Relaxed structures from a DFT study of interstitial H near the interface of nitrided SiO2 on 4H-SiC(11-20)

They can include metastable forms and reference structures, such as a clean host or a free molecule. Learned potentials proposed many of the starting structures, and made any amorphous part.

A periodic cell (C68H5N12O60Si107, charge -1), relaxed in r2SCAN:
252
Lattice="10.6618 0 0 0 10.0772 0 0.2082 1.0451 27.3764" pbc="T T T"
C 2.709 2.097 0.542
N 0.72 4.511 0.525
Si 2.625 0.142 0.596
Si 0.896 2.747 0.571
Si 9.852 5.362 0.639
Si 8.001 0.387 0.726
Si 6.186 7.804 0.709
C 6.292 9.677 0.701
Si 6.258 2.848 0.781
Si 4.584 5.266 0.772
Si 0.923 7.799 0.795
N 0.996 9.571 0.845
N 7.847 2.138 0.896
N 6.215 4.6 0.875
N 4.611 7.029 0.899
N 9.995 7.106 0.89
C 0.027 2.111 2.113
C 8.922 4.653 2.109
C 7.2 7.159 2.141
C 3.622 9.665 2.121
C 8.955 9.685 2.147
Si 0.066 0.222 2.164
Si 5.379 0.262 2.204
C 5.35 2.133 2.241
Si 3.58 2.725 2.188
Si 8.903 2.766 2.174
C 3.648 4.574 2.186
Si 7.146 5.27 2.204
C 1.881 7.196 2.243
Si 3.658 7.772 2.221
Si 8.973 7.78 2.179
Si 2.116 5.433 2.726
Si 2.715 0.223 3.711
Si 8.067 0.246 3.732
C 2.689 2.116 3.723
C 8.06 2.146 3.746
Si 0.899 2.736 3.711
Si 9.808 5.261 3.715
C 9.83 7.174 3.744
Si 6.302 7.793 3.732
C 0.926 9.702 3.743
C 6.292 9.685 3.725
Si 6.265 2.778 3.761
C 0.856 4.579 3.764
C 6.278 4.665 3.765
Si 4.406 5.284 3.776
C 4.531 7.184 3.767
Si 0.955 7.821 3.775
Si 1.895 5.297 5.188
Si 0.054 0.246 5.29
Si 5.396 0.236 5.266
C 0.045 2.127 5.279
C 5.388 2.122 5.284
Si 3.609 2.743 5.286
Si 8.941 2.767 5.281
C 3.639 4.596 5.343
C 8.934 4.652 5.276
Si 7.162 5.276 5.285
C 1.835 7.191 5.303
C 7.177 7.173 5.277
Si 3.617 7.795 5.285
Si 8.95 7.791 5.282
C 3.614 9.686 5.264
C 8.943 9.682 5.275
C 2.711 2.123 6.824
C 8.048 2.136 6.826
Si 0.945 2.776 6.806
Si 6.269 2.763 6.816
C 6.286 4.649 6.835
C 0.962 4.657 6.808
Si 4.506 5.255 6.837
Si 9.852 5.275 6.803
C 4.505 7.162 6.83
C 9.837 7.173 6.821
Si 0.949 7.799 6.827
Si 6.278 7.792 6.809
C 0.942 9.687 6.832
C 6.277 9.682 6.811
Si 2.717 10.315 6.812
Si 8.053 10.319 6.812
Si 1.831 5.274 8.343
C 7.173 7.174 8.349
Si 8.949 7.795 8.348
Si 5.386 10.319 8.341
C 5.38 2.135 8.354
C 10.715 2.137 8.357
Si 3.603 2.761 8.354
Si 8.941 2.761 8.359
C 3.608 4.648 8.378
C 8.948 4.647 8.355
Si 7.176 5.279 8.353
C 1.842 7.172 8.36
Si 3.616 7.793 8.358
C 3.61 9.684 8.358
C 8.945 9.686 8.357
Si 10.72 10.324 8.365
C 2.712 2.134 9.912
C 8.043 2.135 9.908
Si 0.932 2.757 9.894
Si 6.267 2.763 9.883
C 0.944 4.644 9.899
C 6.277 4.652 9.899
Si 4.499 5.279 9.896
Si 9.831 5.27 9.89
C 4.512 7.177 9.907
C 9.842 7.168 9.888
Si 0.959 7.792 9.886
Si 6.288 7.799 9.878
C 0.948 9.684 9.921
C 6.279 9.687 9.878
Si 2.723 10.316 9.9
Si 8.056 10.318 9.89
C 5.383 2.147 11.421
C 10.705 2.128 11.44
Si 3.593 2.764 11.448
C 8.926 4.64 11.444
C 3.622 4.656 11.441
Si 1.836 5.266 11.421
Si 7.153 5.284 11.43
C 1.851 7.174 11.417
C 7.18 7.181 11.415
Si 3.632 7.798 11.443
Si 8.967 7.797 11.416
C 8.941 9.69 11.438
Si 5.399 10.323 11.403
Si 8.921 2.746 11.453
C 3.612 9.695 11.454
Si 10.718 10.309 11.466
Si 9.845 5.282 12.95
C 6.293 9.691 12.948
C 2.665 2.143 13.038
C 8.019 2.125 13.038
Si 0.89 2.721 13.003
Si 6.25 2.77 12.973
C 0.932 4.625 12.977
C 6.267 4.66 13.016
Si 4.482 5.287 12.994
C 4.554 7.171 13.018
C 9.889 7.169 12.956
Si 0.997 7.787 12.967
Si 6.32 7.796 12.968
Si 2.705 10.336 12.997
Si 8.07 10.297 13
C 0.951 9.675 13.074
N 2.013 7.106 14.242
N 10.575 2.004 14.325
N 5.223 2.142 14.257
N 3.493 4.625 14.318
N 7.323 7.138 14.276
N 9.007 9.578 14.346
Si 1.882 5.369 14.405
Si 8.937 7.816 14.429
Si 5.343 10.455 14.359
Si 8.99 2.763 14.53
Si 3.64 2.872 14.461
C 8.997 4.667 14.543
Si 7.24 5.379 14.458
Si 3.588 7.821 14.475
C 3.648 9.686 14.478
Si 10.596 10.327 14.55
H 3.139 10.044 15.383
O 6.336 10.107 15.578
O 0.919 5.154 15.73
O 9.642 7.11 15.747
H 8.413 2.272 15.802
O 6.459 4.932 15.808
Si 9.979 5.499 15.906
O 4.172 7.327 15.915
O 3.138 2.52 15.995
O 0.436 9.891 16.073
O 4.144 4.682 17.131
Si 5.729 5.048 17.223
Si 6.388 10.016 17.156
Si 3.323 3.32 17.407
O 9.54 5.054 17.404
Si 4.631 7.594 17.435
O 5.141 9.115 17.641
O 7.778 9.351 17.572
Si 0.522 9.966 17.701
O 6.401 1.413 17.768
O 5.831 6.56 17.772
O 0.384 1.437 18.115
O 1.89 3.574 18.084
O 6.394 3.997 18.25
O 1.941 9.42 18.254
O 4.206 2.5 18.506
O 3.424 7.332 18.479
O 10.074 9.143 18.568
Si 5.814 2.562 18.709
Si 0.931 2.653 19.008
Si 9.863 5.012 18.982
Si 8.519 9.282 18.997
O 0.424 6.026 19.333
Si 2.723 8.505 19.341
O 10.303 3.524 19.438
O 7.874 8.014 19.759
O 8.598 5.48 19.89
O 8.252 10.579 19.943
O 3.904 9.34 20.054
O 6.289 2.32 20.218
O 1.789 2.144 20.275
O 1.761 7.903 20.501
Si 8.402 6.857 20.741
Si 0.634 6.782 20.755
Si 7.188 1.195 20.959
O 9.865 7.394 21.225
O 6.125 10.135 21.444
Si 4.532 9.794 21.466
O 3.748 1.074 21.832
Si 2.331 1.832 21.751
O 1.004 5.722 21.929
O 7.401 6.63 21.976
O 8.032 1.958 22.114
O 1.182 0.933 22.466
O 4.236 8.601 22.512
O 2.601 3.176 22.618
O 9.647 4.117 22.638
O 6.956 4.218 22.88
Si 8.283 3.284 23.026
Si 10.803 5.148 23.185
Si 6.768 5.795 23.228
O 5.232 6.309 23.477
Si 4.867 7.876 23.811
O 10.13 6.346 24.002
O 6.302 8.551 24.042
Si 0.987 10.827 24.066
Si 2.295 3.382 24.198
O 1.165 4.524 24.261
O 10.085 10.77 24.387
O 8.522 2.813 24.562
O 7.602 5.999 24.599
O 1.813 9.545 24.557
O 1.655 2.028 24.799
O 8.807 8.287 24.933
O 7.5 10.551 24.958
O 3.582 3.747 25.08
Si 8.99 6.688 25.079
O 3.923 8.174 25.097
Si 8.84 1.349 25.173
Si 7.362 8.964 25.162
Si 2.793 9.128 25.779
Si 4.03 3.984 26.624
O 9.312 6.201 26.571
O 6.886 8.42 26.596
O 3.361 10.439 26.603
O 9.124 1.284 26.751
H 0.417 3.244 26.762
O 5.586 3.476 26.818
O 4.08 5.624 26.82
O 1.865 8.29 26.809
H 1.539 5.974 27.199
H 5.957 11.075 27.192

A periodic cell (C68H5N12O60Si107, charge +1), relaxed in r2SCAN:
252
Lattice="10.6618 0 0 0 10.0772 0 0.2082 1.0451 27.3764" pbc="T T T"
Si 2.636 0.144 0.6
C 2.717 2.131 0.554
Si 0.926 2.884 0.633
Si 8.022 0.411 0.727
Si 9.942 5.392 0.677
Si 6.215 7.838 0.719
C 6.305 9.705 0.7
Si 6.269 2.861 0.797
N 0.877 4.648 0.839
Si 0.927 7.839 0.775
N 1.006 9.603 0.842
N 7.849 2.165 0.902
N 6.208 4.619 0.894
Si 4.631 5.338 0.87
N 4.626 7.06 0.914
N 10.004 7.14 0.897
C 0.039 2.131 2.127
C 8.936 4.673 2.122
C 3.618 9.669 2.129
Si 0.074 0.241 2.172
Si 5.379 0.267 2.206
C 5.346 2.152 2.241
Si 3.585 2.741 2.21
Si 8.909 2.784 2.18
C 3.577 4.639 2.203
Si 1.805 5.279 2.205
Si 7.176 5.297 2.212
C 1.872 7.158 2.219
C 7.205 7.181 2.156
Si 3.636 7.77 2.228
Si 8.98 7.807 2.187
C 8.961 9.708 2.156
Si 2.714 0.225 3.72
Si 8.069 0.254 3.741
C 2.69 2.125 3.721
C 8.062 2.157 3.748
Si 0.913 2.757 3.727
C 0.934 4.65 3.744
Si 9.82 5.291 3.734
Si 6.297 7.807 3.744
C 0.936 9.693 3.737
C 6.284 9.698 3.728
Si 6.272 2.772 3.772
C 6.284 4.667 3.756
Si 4.496 5.281 3.778
C 4.514 7.181 3.768
C 9.828 7.191 3.75
Si 0.953 7.8 3.763
Si 0.057 0.245 5.289
Si 5.392 0.245 5.28
C 0.048 2.139 5.273
C 5.378 2.14 5.287
Si 3.598 2.755 5.282
Si 8.936 2.767 5.295
C 3.599 4.645 5.287
C 8.937 4.657 5.272
Si 1.822 5.28 5.292
Si 7.163 5.29 5.299
C 1.838 7.176 5.288
C 7.172 7.183 5.277
Si 3.615 7.803 5.301
Si 8.947 7.806 5.294
C 3.611 9.692 5.264
C 8.942 9.695 5.278
C 2.713 2.138 6.819
C 8.045 2.143 6.827
Si 0.937 2.762 6.823
Si 6.268 2.766 6.831
C 0.938 4.65 6.823
C 6.271 4.655 6.826
Si 4.494 5.283 6.834
Si 9.827 5.286 6.824
C 4.5 7.178 6.83
C 9.832 7.18 6.822
Si 0.946 7.802 6.83
Si 6.277 7.805 6.822
C 0.944 9.691 6.826
C 6.274 9.693 6.813
Si 2.718 10.322 6.822
Si 8.052 10.325 6.826
C 7.167 7.18 8.349
C 5.377 2.142 8.355
C 10.711 2.138 8.358
Si 3.601 2.763 8.371
Si 8.934 2.763 8.374
C 3.603 4.652 8.361
C 8.935 4.652 8.358
Si 1.826 5.282 8.366
Si 7.161 5.287 8.367
C 1.835 7.177 8.355
Si 3.611 7.804 8.372
Si 8.943 7.803 8.363
C 3.607 9.693 8.359
C 8.941 9.691 8.359
Si 5.384 10.325 8.356
Si 10.717 10.321 8.377
C 2.709 2.139 9.912
C 8.04 2.14 9.91
Si 0.929 2.758 9.908
Si 6.263 2.767 9.897
C 0.935 4.646 9.897
C 6.27 4.656 9.899
Si 4.495 5.285 9.903
Si 9.82 5.279 9.905
C 4.506 7.182 9.905
C 9.836 7.174 9.89
Si 0.952 7.798 9.897
Si 6.283 7.805 9.891
C 0.944 9.688 9.923
C 6.275 9.693 9.882
Si 2.72 10.32 9.914
Si 8.053 10.323 9.905
C 10.701 2.132 11.442
C 5.379 2.151 11.424
C 8.92 4.644 11.447
C 3.615 4.66 11.436
Si 1.829 5.271 11.434
Si 7.147 5.29 11.443
C 1.846 7.178 11.416
C 7.174 7.186 11.417
Si 8.961 7.803 11.43
C 8.937 9.695 11.443
Si 5.395 10.327 11.418
Si 8.917 2.75 11.467
Si 3.59 2.768 11.46
Si 3.627 7.802 11.454
C 3.608 9.699 11.457
Si 10.714 10.312 11.48
C 2.663 2.147 13.039
C 8.016 2.129 13.042
Si 0.888 2.724 13.015
Si 6.248 2.774 12.984
C 0.927 4.628 12.978
C 6.262 4.664 13.018
Si 4.477 5.293 13.002
Si 9.84 5.286 12.962
C 4.549 7.175 13.017
C 9.884 7.173 12.96
Si 0.991 7.791 12.977
Si 6.315 7.801 12.98
C 6.29 9.695 12.954
Si 2.702 10.34 13.009
Si 8.066 10.302 13.015
C 0.947 9.679 13.078
N 2.009 7.108 14.241
N 10.572 2.006 14.327
N 5.221 2.144 14.259
N 3.487 4.628 14.314
N 7.318 7.14 14.278
Si 1.877 5.373 14.415
Si 8.931 7.82 14.441
N 9.006 9.582 14.351
Si 5.343 10.458 14.375
Si 8.988 2.767 14.542
Si 3.639 2.875 14.472
C 8.993 4.67 14.547
Si 7.236 5.381 14.47
Si 3.585 7.824 14.483
C 3.646 9.689 14.485
Si 10.595 10.331 14.566
H 3.135 10.045 15.39
O 6.341 10.112 15.587
O 0.912 5.155 15.733
H 8.406 2.271 15.808
O 6.457 4.927 15.813
O 9.639 7.112 15.751
Si 9.972 5.501 15.917
O 4.179 7.316 15.908
O 3.137 2.518 15.997
O 0.439 9.89 16.081
O 4.147 4.676 17.131
Si 5.731 5.042 17.234
Si 6.386 10.007 17.168
Si 3.326 3.315 17.414
O 9.523 5.051 17.408
Si 4.63 7.588 17.433
O 5.128 9.112 17.635
O 7.766 9.322 17.588
Si 0.522 9.966 17.713
O 6.407 1.401 17.787
O 5.831 6.557 17.777
O 0.368 1.438 18.12
O 1.888 3.573 18.079
O 6.397 3.99 18.259
O 1.948 9.441 18.274
O 4.207 2.494 18.512
O 3.412 7.328 18.465
O 10.075 9.133 18.574
Si 5.816 2.556 18.718
Si 0.926 2.656 19
Si 9.855 5.013 18.986
Si 8.52 9.269 19.007
O 0.414 6.039 19.315
Si 2.732 8.501 19.338
O 10.308 3.532 19.448
O 7.878 8.014 19.8
O 8.6 5.477 19.915
O 8.255 10.573 19.946
O 3.932 9.296 20.076
O 6.285 2.312 20.233
O 1.796 2.144 20.265
O 1.77 7.907 20.503
Si 0.646 6.783 20.735
Si 8.419 6.853 20.767
Si 7.194 1.187 20.959
O 9.885 7.383 21.246
Si 4.55 9.778 21.476
O 6.137 10.128 21.472
Si 2.347 1.833 21.728
O 3.742 1.044 21.843
O 1.035 5.708 21.898
O 7.446 6.62 22.038
O 8.043 1.941 22.125
O 1.179 0.979 22.478
O 2.647 3.175 22.604
O 9.665 4.113 22.62
O 4.268 8.602 22.567
Si 8.323 3.259 23.024
O 6.993 4.199 22.954
Si 10.822 5.149 23.14
Si 6.839 5.778 23.288
O 5.297 6.294 23.572
Si 4.928 7.871 23.829
O 10.165 6.352 23.972
O 6.347 8.558 24.092
Si 1.054 10.835 24.069
Si 2.299 3.393 24.159
O 1.172 4.523 24.236
O 1.955 9.574 24.507
O 10.178 10.708 24.477
O 8.613 2.78 24.557
O 7.669 5.98 24.676
O 1.711 2.043 24.822
O 8.873 8.251 25.038
O 7.582 10.526 25.018
O 3.578 3.824 25.068
Si 9.084 6.651 25.11
Si 8.92 1.333 25.195
O 3.958 8.07 25.165
Si 7.43 8.941 25.201
Si 2.847 9.141 25.772
H 3.912 6.3 26.055
Si 4.011 3.905 26.603
O 9.526 6.124 26.579
O 6.902 8.404 26.629
O 3.412 10.451 26.617
O 9.179 1.333 26.785
O 5.577 3.538 26.824
H 0.411 3.616 26.765
O 4.096 5.689 26.805
O 1.88 8.345 26.795
H 5.976 11.086 27.181

A periodic cell (C68H5N12O60Si107, charge +1), relaxed in r2SCAN:
252
Lattice="10.6618 0 0 0 10.0772 0 0.2082 1.0451 27.3764" pbc="T T T"
Si 2.638 0.175 0.614
C 2.72 2.132 0.552
Si 0.949 2.891 0.619
Si 8.009 0.409 0.72
Si 9.922 5.385 0.687
Si 6.192 7.823 0.706
C 6.296 9.696 0.696
Si 6.263 2.861 0.78
N 0.897 4.691 0.807
Si 4.59 5.29 0.787
N 1.002 9.592 0.828
N 7.848 2.159 0.901
N 6.207 4.614 0.893
N 4.609 7.045 0.899
N 9.999 7.144 0.895
Si 0.894 7.862 0.868
C 0.042 2.144 2.115
C 8.931 4.672 2.123
C 7.194 7.178 2.148
C 3.615 9.665 2.127
Si 0.063 0.252 2.171
Si 5.377 0.271 2.201
C 5.344 2.153 2.24
Si 3.581 2.747 2.207
Si 8.902 2.78 2.174
C 3.579 4.646 2.221
Si 1.819 5.271 2.224
Si 7.157 5.291 2.201
C 1.878 7.155 2.229
Si 3.654 7.761 2.22
Si 8.959 7.812 2.193
C 8.956 9.71 2.151
Si 2.716 0.227 3.72
Si 8.063 0.257 3.74
C 2.69 2.124 3.724
C 8.061 2.158 3.746
Si 0.915 2.755 3.726
C 0.926 4.648 3.743
Si 9.813 5.289 3.735
C 9.823 7.191 3.746
Si 6.293 7.806 3.74
C 0.933 9.696 3.73
C 6.281 9.697 3.725
Si 6.267 2.773 3.766
C 6.282 4.667 3.757
Si 4.493 5.278 3.772
C 4.513 7.18 3.768
Si 0.947 7.804 3.776
Si 0.054 0.247 5.287
Si 5.39 0.246 5.278
C 0.046 2.14 5.27
C 5.378 2.141 5.286
Si 3.597 2.756 5.282
Si 8.934 2.768 5.293
C 3.599 4.647 5.29
C 8.934 4.657 5.272
Si 1.823 5.277 5.293
Si 7.159 5.289 5.296
C 1.837 7.176 5.288
C 7.17 7.184 5.275
Si 3.617 7.803 5.299
Si 8.942 7.807 5.294
C 3.609 9.691 5.263
C 8.94 9.695 5.275
C 2.713 2.139 6.819
C 8.044 2.143 6.826
Si 0.937 2.762 6.822
Si 6.267 2.767 6.829
C 0.937 4.651 6.821
C 6.27 4.656 6.826
Si 4.492 5.282 6.834
Si 9.825 5.286 6.824
C 4.499 7.179 6.829
C 9.831 7.18 6.82
Si 0.945 7.803 6.831
Si 6.276 7.806 6.82
C 0.943 9.691 6.823
C 6.273 9.693 6.811
Si 2.718 10.323 6.821
Si 8.05 10.326 6.824
C 7.167 7.18 8.347
C 5.377 2.143 8.354
C 10.71 2.138 8.357
Si 3.601 2.764 8.371
Si 8.934 2.764 8.373
C 3.603 4.653 8.362
C 8.935 4.652 8.357
Si 1.827 5.283 8.365
Si 7.161 5.287 8.366
C 1.836 7.178 8.354
Si 3.611 7.804 8.371
Si 8.942 7.803 8.362
C 3.606 9.694 8.358
C 8.941 9.692 8.357
Si 5.384 10.326 8.355
Si 10.716 10.322 8.375
C 2.709 2.14 9.913
C 8.041 2.141 9.909
Si 0.93 2.758 9.907
Si 6.264 2.768 9.895
C 0.935 4.647 9.896
C 6.27 4.657 9.897
Si 4.496 5.286 9.902
Si 9.821 5.279 9.904
C 4.507 7.183 9.904
C 9.836 7.175 9.889
Si 0.952 7.799 9.896
Si 6.283 7.806 9.89
C 0.944 9.689 9.92
C 6.276 9.694 9.88
Si 2.72 10.321 9.913
Si 8.053 10.324 9.904
C 10.703 2.133 11.441
C 5.38 2.152 11.423
C 8.922 4.645 11.446
C 3.617 4.661 11.436
Si 1.831 5.272 11.432
Si 7.149 5.29 11.441
C 1.847 7.178 11.415
C 7.176 7.187 11.416
Si 8.962 7.804 11.429
C 8.938 9.695 11.441
Si 5.396 10.328 11.416
Si 3.591 2.769 11.46
Si 8.918 2.751 11.466
Si 3.628 7.804 11.453
C 3.609 9.7 11.455
Si 10.716 10.313 11.478
C 2.665 2.148 13.04
C 8.018 2.13 13.041
Si 0.889 2.725 13.013
Si 6.25 2.775 12.983
C 0.929 4.629 12.977
C 6.264 4.665 13.016
Si 4.48 5.294 13.001
Si 9.843 5.287 12.961
C 4.551 7.176 13.016
C 9.886 7.174 12.958
Si 0.993 7.792 12.975
Si 6.317 7.802 12.978
C 6.291 9.696 12.953
Si 2.704 10.341 13.008
Si 8.068 10.302 13.013
C 0.949 9.68 13.075
N 2.012 7.109 14.239
N 10.573 2.007 14.325
N 5.223 2.146 14.257
N 3.491 4.629 14.314
N 7.321 7.141 14.276
N 9.008 9.582 14.348
Si 1.881 5.374 14.413
Si 8.934 7.82 14.44
Si 5.345 10.46 14.374
Si 8.99 2.768 14.54
Si 3.642 2.877 14.473
C 8.997 4.671 14.546
Si 7.24 5.382 14.466
Si 3.587 7.825 14.483
C 3.648 9.69 14.484
Si 10.597 10.332 14.562
H 3.138 10.047 15.39
O 6.348 10.119 15.583
O 0.918 5.155 15.731
H 8.409 2.272 15.807
O 6.458 4.925 15.806
O 9.642 7.112 15.75
Si 9.978 5.501 15.917
O 4.181 7.319 15.909
O 3.144 2.52 16
O 0.445 9.891 16.074
O 4.156 4.678 17.135
Si 5.74 5.044 17.23
Si 6.4 10.01 17.163
Si 3.339 3.315 17.418
O 9.541 5.049 17.411
Si 4.644 7.59 17.43
O 5.143 9.114 17.629
O 7.781 9.326 17.58
Si 0.533 9.962 17.705
O 6.424 1.402 17.786
O 5.846 6.56 17.767
O 0.384 1.433 18.119
O 1.904 3.567 18.092
O 6.413 3.994 18.252
O 1.959 9.429 18.255
O 4.226 2.495 18.512
O 3.435 7.329 18.471
O 10.089 9.129 18.566
Si 5.835 2.56 18.715
Si 0.941 2.646 19.008
Si 9.877 5.009 18.988
Si 8.535 9.27 18.999
O 0.439 6.029 19.32
Si 2.744 8.505 19.331
O 10.323 3.525 19.452
O 7.896 8.014 19.791
O 8.623 5.477 19.914
O 8.277 10.577 19.938
O 3.934 9.33 20.054
O 6.313 2.324 20.228
O 1.805 2.122 20.273
O 1.79 7.907 20.501
Si 0.668 6.781 20.738
Si 8.441 6.857 20.76
Si 7.218 1.194 20.951
O 9.906 7.388 21.239
Si 4.569 9.784 21.456
O 6.154 10.136 21.452
Si 2.356 1.816 21.739
O 3.758 1.039 21.861
O 1.051 5.713 21.909
O 7.471 6.626 22.029
O 8.068 1.943 22.12
O 1.198 0.935 22.479
O 4.299 8.585 22.52
O 2.63 3.157 22.616
O 9.685 4.112 22.643
O 7.004 4.205 22.919
Si 8.329 3.266 23.02
Si 0.184 5.149 23.156
Si 6.849 5.779 23.268
O 5.309 6.29 23.533
Si 4.96 7.864 23.791
O 10.194 6.359 23.988
O 6.389 8.534 24.052
Si 1.006 10.844 24.066
Si 2.315 3.382 24.182
O 1.195 4.526 24.253
O 10.122 10.732 24.433
O 8.573 2.796 24.564
O 1.837 9.552 24.583
O 7.685 5.973 24.657
O 1.68 2.032 24.822
O 8.882 8.255 25.046
O 7.55 10.525 25.019
O 3.597 3.757 25.081
Si 9.086 6.653 25.102
O 4.002 8.186 25.1
Si 8.879 1.345 25.189
Si 7.429 8.935 25.193
Si 2.908 9.189 25.703
Si 4.039 4.004 26.609
O 9.531 6.136 26.579
O 6.892 8.399 26.615
O 3.374 10.434 26.634
O 9.168 1.324 26.775
O 5.59 3.5 26.822
H 0.413 3.644 26.758
H 1.988 7.276 26.824
O 1.93 8.262 26.801
O 4.077 5.643 26.85
H 5.97 11.092 27.18
